Relaxed structures from a DFT study of the reaction Si-H* + Zr(NMe2)4 → Si-Zr(NMe2)3* + HNMe2 (ligand exchange on a hydrogen-ended surface) on Si0.5Ge0.5(100)-(2×1), with one H on each dimer atom

They can include metastable forms and reference structures, such as a clean host or a free molecule. Learned potentials proposed many of the starting structures, and made any amorphous part.

A slab (C6Ge28H41N3Si28Zr), relaxed in r2SCAN+rVV10 with the first 32 atoms held:
107
Lattice="11.0667 0 0 0 11.0667 0 0 0 30" pbc="T T F"
H 3.598 0.842 6.015
H 9.121 0.841 6.005
H 4.704 1.916 6.021
H 10.257 1.954 6.036
H 0.807 3.582 6.037
H 6.372 3.599 6.017
H 1.93 4.685 6.029
H 7.483 4.721 6.046
H 9.133 6.326 6.044
H 3.584 6.371 6
H 4.724 7.489 6.036
H 10.237 7.505 6.044
H 0.831 9.102 6.049
H 6.342 9.119 6.042
H 1.928 10.234 6.017
H 7.467 10.225 6.018
Ge 2.767 0 6.959
Ge 8.3 0 6.959
Si 0 2.767 6.959
Ge 5.533 2.767 6.959
Ge 2.767 5.533 6.959
Si 8.3 5.533 6.959
Si 0 8.3 6.959
Si 5.533 8.3 6.959
Si 1.383 1.383 8.343
Ge 6.917 1.383 8.343
Si 4.15 4.15 8.343
Ge 9.683 4.15 8.343
Si 1.383 6.917 8.343
Si 6.917 6.917 8.343
Ge 4.15 9.683 8.343
Ge 9.683 9.683 8.343
Si 2.724 2.808 9.674
Si 0.052 5.513 9.705
Ge 5.533 5.534 9.72
Ge 2.757 8.273 9.739
Si 8.26 8.303 9.689
Si 5.55 11.047 9.717
Ge 11.064 0.045 9.758
Ge 8.328 2.743 9.786
Ge 4.119 1.391 10.985
Ge 9.662 6.897 10.99
Si 1.396 9.695 11.046
Si 1.372 4.131 11.139
Si 6.929 4.165 11.063
Si 9.711 1.4 11.222
Ge 4.164 6.917 11.224
Ge 6.906 9.663 11.172
Si 2.769 11.052 12.337
Ge 5.524 2.789 12.374
Si 8.271 5.546 12.363
Ge 11.056 8.323 12.36
Ge 8.338 -0.001 12.633
Si 0.028 2.768 12.57
Ge 2.744 5.485 12.628
Si 5.547 8.293 12.645
Si 1.452 1.284 13.791
Ge 9.62 4.232 13.848
Si 4.088 9.775 13.818
Ge 6.831 1.456 13.928
Si 6.964 6.801 13.866
Ge 1.293 6.982 13.926
Si 9.781 9.611 13.904
Ge 4.266 4.112 13.987
Si 4.987 0.47 15.079
Ge 3.249 2.176 15.101
Si 10.518 6.05 15.115
Ge 8.795 7.777 15.09
Ge 2.268 8.888 15.099
Si 0.51 10.598 15.056
Ge 7.739 3.364 15.16
Si 6.027 5.15 15.293
H 5.304 0.091 16.489
H 10.83 5.663 16.528
H 8.427 8.121 16.543
H 2.688 8.576 16.546
H 0.177 11.013 16.453
H 2.786 2.39 16.554
H 8.223 2.922 16.556
H 2.199 5.026 17.08
H 5.081 8.358 17.133
H 6.601 9.248 17.179
H 3.664 4.153 17.503
C 5.881 8.707 17.806
C 2.921 4.866 17.893
Zr 5.549 5.886 17.978
H 1.828 7.286 18.203
N 3.565 6.097 18.302
H 8.103 5.128 18.498
N 6.501 7.595 18.505
H 5.423 9.429 18.499
H 8.125 3.385 18.736
H 2.401 4.368 18.724
H 8.359 8.531 18.844
C 2.656 7.052 18.886
N 6.235 4.296 19.029
C 7.686 4.316 19.112
H 3.177 7.981 19.12
H 6.002 2.223 19.314
C 7.559 8.014 19.392
H 4.566 3.203 19.66
C 5.654 3.178 19.732
H 2.216 6.66 19.814
H 7.997 7.154 19.901
H 8.033 4.47 20.144
H 7.184 8.708 20.157
H 5.925 3.189 20.797
